Relaxed structures: Fm-3m ScS(100) on Fm-3m Al(110)

5 cells of ScS(100) on 6 of Al(110), with [031] along [001]; the film is strained by +2.5% and −3.3% in the plane and +0.4% along its normal. The learned potential PET-MAD placed the film on the substrate, for up to three pairs of terminations. DFT then relaxed up to 6 Å on each side of the interface, with the rest of the substrate held and the rest of the film rigid, and the same atoms of each slab alone.

The interface (54 Al, 25 S and 25 Sc atoms), relaxed in r2SCAN+rVV10:
104
Lattice="0 7.9555 0 -8.4381 0 0 0 0 38.4" pbc="T T F"
Al -5.626 0.001 6.984
Al -2.813 0.001 6.984
Al 0 0.001 6.984
Al -5.626 3.978 6.984
Al -2.813 3.978 6.984
Al 0 3.978 6.984
Al -7.033 1.988 8.303
Al -4.22 1.988 8.303
Al -1.407 1.988 8.303
Al -7.033 5.965 8.303
Al -4.22 5.965 8.303
Al -1.407 5.965 8.303
Al -8.437 3.976 9.776
Al -5.624 3.976 9.776
Al -2.812 3.976 9.776
Al -8.437 7.954 9.776
Al -5.624 7.954 9.776
Al -2.812 7.954 9.776
Al -7.031 1.987 11.146
Al -4.218 1.987 11.146
Al -1.405 1.987 11.146
Al -7.031 5.965 11.146
Al -4.218 5.965 11.146
Al -1.405 5.965 11.146
Al -5.625 0 12.586
Al -2.813 0 12.586
Al 0 0 12.586
Al -5.625 3.978 12.586
Al -2.813 3.978 12.586
Al 0 3.978 12.586
Al -7.033 1.99 14.029
Al -7.028 5.967 14.032
Al -4.227 1.99 14.053
Al -1.397 1.976 14.06
Al -4.225 5.982 14.06
Al -1.394 5.968 14.057
Al -5.612 0.005 15.417
Al -5.617 3.995 15.424
Al -2.808 3.981 15.379
Al -0.003 3.967 15.428
Al -0.008 7.952 15.421
Al -2.81 0.001 15.453
Al -7.028 1.989 16.824
Al -7.027 5.973 16.832
Al -4.24 1.972 16.899
Al -1.383 5.993 16.922
Al -1.406 1.962 16.956
Al -4.205 5.999 16.96
Al -2.803 3.97 18.024
Al -8.418 0.026 18.207
Al -8.396 3.958 18.216
Al -5.638 4.003 18.21
Al -5.644 7.943 18.204
Al -2.82 0.015 18.319
Sc -1.792 2.36 20.121
Sc -3.742 5.587 20.126
Sc -6.988 3.976 20.933
S -2.765 7.951 20.947
Sc -5.293 0.803 20.994
S -7.819 1.596 20.968
S -4.377 3.185 20.995
S -1.155 4.768 20.993
S -6.149 6.358 20.966
Sc -0.234 7.151 20.998
Sc -2.763 0 23.549
Sc -7.808 1.578 23.524
Sc -4.476 3.19 23.537
Sc -1.051 4.764 23.536
Sc -6.16 6.377 23.524
S -5.292 0.798 23.572
S -1.922 2.381 23.551
S -6.983 3.977 23.563
S -3.606 5.574 23.551
S -0.235 7.157 23.573
S -2.764 0 26.176
Sc -5.296 0.795 26.176
S -7.827 1.591 26.176
Sc -1.921 2.386 26.176
S -4.452 3.182 26.176
Sc -6.984 3.977 26.176
S -1.077 4.773 26.176
Sc -3.608 5.568 26.176
S -6.14 6.364 26.176
Sc -0.233 7.16 26.176
S -5.297 0.791 28.72
S -1.921 2.382 28.72
S -6.984 3.973 28.72
S -3.609 5.564 28.72
S -0.234 7.155 28.72
Sc -7.826 1.586 28.809
Sc -4.45 3.177 28.809
Sc -1.075 4.768 28.809
Sc -6.138 6.359 28.809
Sc -2.763 7.95 28.809
Sc -5.292 0.79 31.182
Sc -1.917 2.381 31.182
Sc -6.98 3.973 31.182
Sc -3.605 5.564 31.182
Sc -0.23 7.155 31.182
S -7.825 1.586 31.5
S -4.45 3.177 31.5
S -1.075 4.768 31.5
S -6.138 6.359 31.5
S -2.762 7.95 31.5

The strained slab of Fm-3m ScS(100) alone (25 S and 25 Sc atoms), relaxed in r2SCAN+rVV10:
50
Lattice="0 7.9555 0 -8.4381 0 0 0 0 24" pbc="T T F"
S -2.76 0.004 6.635
S -7.823 1.595 6.635
S -4.448 3.186 6.635
S -1.073 4.778 6.635
S -6.136 6.369 6.635
Sc -5.292 0.8 6.979
Sc -1.916 2.391 6.979
Sc -6.979 3.982 6.979
Sc -3.604 5.573 6.979
Sc -0.229 7.164 6.979
Sc -2.76 0.005 9.316
Sc -7.824 1.596 9.316
Sc -4.448 3.187 9.316
Sc -1.073 4.778 9.316
Sc -6.136 6.369 9.316
S -5.292 0.8 9.448
S -1.917 2.392 9.448
S -6.979 3.983 9.448
S -3.604 5.574 9.448
S -0.229 7.165 9.448
S -2.761 0.008 12.004
Sc -5.292 0.803 12.004
S -7.824 1.599 12.004
Sc -1.917 2.394 12.004
S -4.449 3.19 12.004
Sc -6.98 3.985 12.004
S -1.073 4.781 12.004
Sc -3.605 5.576 12.004
S -6.136 6.372 12.004
Sc -0.23 7.168 12.004
S -5.293 0.799 14.548
S -1.918 2.39 14.548
S -6.981 3.981 14.548
S -3.606 5.572 14.548
S -0.23 7.163 14.548
Sc -2.759 0.003 14.637
Sc -7.822 1.594 14.637
Sc -4.447 3.185 14.637
Sc -1.072 4.776 14.637
Sc -6.134 6.367 14.637
Sc -5.289 0.798 17.011
Sc -1.913 2.389 17.011
Sc -6.976 3.981 17.011
Sc -3.601 5.572 17.011
Sc -0.226 7.163 17.011
S -2.759 0.003 17.329
S -7.822 1.594 17.329
S -4.446 3.185 17.329
S -1.071 4.776 17.329
S -6.134 6.367 17.329
